Relaxed surfaces of Mo2Nb3Ge3C (P63/mcm)

Miller indices refer to the conventional cell with roughly a = 7.5 Å, c = 5.3 Å. A slab's termination, or an adsorbate's site, needn't be the most stable one. Unless it was free, the lattice is the bulk crystal's, which may come from another functional.

A (10-10) slab (4 C, 12 Ge, 8 Mo and 12 Nb atoms), relaxed in RPBE:
36
Lattice="5.3937 0 0 0 7.6332 0 0 0 26.7722" pbc="T T F"
Ge 4.045 1.634 7.325
Ge 1.348 5.999 7.325
Mo 0 3.817 7.967
Mo 2.697 3.817 7.967
Nb 1.348 0.911 8.507
Nb 4.045 6.722 8.507
C 0 0 10.041
C 2.697 0 10.041
Nb 4.045 1.742 10.095
Ge 1.348 3.129 10.096
Ge 4.045 4.505 10.096
Nb 1.348 5.891 10.095
Nb 1.348 0.884 11.563
Nb 4.045 6.749 11.563
Mo 0 3.817 12.294
Mo 2.697 3.817 12.294
Ge 4.045 1.555 12.775
Ge 1.348 6.078 12.775
Ge 1.348 2.261 13.997
Ge 4.045 5.372 13.997
Mo 0 0 14.478
Mo 2.697 0 14.478
Nb 4.045 2.932 15.209
Nb 1.348 4.701 15.209
Ge 4.045 0.688 16.677
Nb 1.348 2.074 16.677
C 0 3.817 16.731
C 2.697 3.817 16.731
Nb 4.045 5.559 16.677
Ge 1.348 6.945 16.677
Nb 4.045 2.906 18.265
Nb 1.348 4.727 18.265
Mo 0 0 18.805
Mo 2.697 0 18.805
Ge 1.348 2.182 19.447
Ge 4.045 5.451 19.447

A (10-10) slab with CO added as an adsorbate (5 C, 12 Ge, 8 Mo, 12 Nb and 1 O atoms), relaxed in RPBE with the first 24 atoms held:
38
Lattice="5.3937 0 0 0 7.6332 0 0 0 26.7722" pbc="T T F"
Ge 4.045 1.634 6.075
Ge 1.348 5.999 6.075
Mo 0 3.817 6.717
Mo 2.697 3.817 6.717
Nb 1.348 0.911 7.257
Nb 4.045 6.722 7.257
C 0 0 8.791
C 2.697 0 8.791
Nb 4.045 1.742 8.845
Ge 1.348 3.129 8.846
Ge 4.045 4.505 8.846
Nb 1.348 5.891 8.845
Nb 1.348 0.884 10.313
Nb 4.045 6.749 10.313
Mo 0 3.817 11.044
Mo 2.697 3.817 11.044
Ge 4.045 1.555 11.525
Ge 1.348 6.078 11.525
Ge 1.348 2.261 12.747
Ge 4.045 5.372 12.747
Mo 0 0 13.228
Mo 2.697 0 13.228
Nb 4.045 2.932 13.959
Nb 1.348 4.701 13.959
Ge 4.059 0.688 15.434
Nb 1.342 2.059 15.433
Nb 4.029 5.574 15.429
Ge 1.329 6.943 15.43
C 2.688 3.818 15.487
C 5.391 3.827 15.471
Nb 4.042 2.941 17.002
Nb 1.32 4.733 17.014
Mo 0.015 0.02 17.563
Mo 2.73 0.069 17.668
Ge 1.283 2.249 18.2
Ge 4.062 5.419 18.173
C 3.347 0.473 19.531
O 3.648 0.683 20.643

A (10-10) slab with CO added as an adsorbate (5 C, 12 Ge, 8 Mo, 12 Nb and 1 O atoms), relaxed in RPBE with the first 24 atoms held:
38
Lattice="5.3937 0 0 0 7.6332 0 0 0 26.7722" pbc="T T F"
Ge 4.045 1.634 6.075
Ge 1.348 5.999 6.075
Mo 0 3.817 6.717
Mo 2.697 3.817 6.717
Nb 1.348 0.911 7.257
Nb 4.045 6.722 7.257
C 0 0 8.791
C 2.697 0 8.791
Nb 4.045 1.742 8.845
Ge 1.348 3.129 8.846
Ge 4.045 4.505 8.846
Nb 1.348 5.891 8.845
Nb 1.348 0.884 10.313
Nb 4.045 6.749 10.313
Mo 0 3.817 11.044
Mo 2.697 3.817 11.044
Ge 4.045 1.555 11.525
Ge 1.348 6.078 11.525
Ge 1.348 2.261 12.747
Ge 4.045 5.372 12.747
Mo 0 0 13.228
Mo 2.697 0 13.228
Nb 4.045 2.932 13.959
Nb 1.348 4.701 13.959
Ge 4.045 0.692 15.443
Nb 1.348 2.066 15.425
Nb 4.045 5.571 15.411
Ge 1.348 6.948 15.445
C 0.006 3.829 15.474
C 2.691 3.829 15.474
Nb 4.045 2.951 17.005
Nb 1.348 4.743 17.004
Mo 0.005 0.104 17.614
Mo 2.692 0.104 17.614
Ge 4.045 5.452 18.143
Ge 1.348 2.308 18.215
C 4.045 0.92 19.116
O 4.045 1.287 20.249
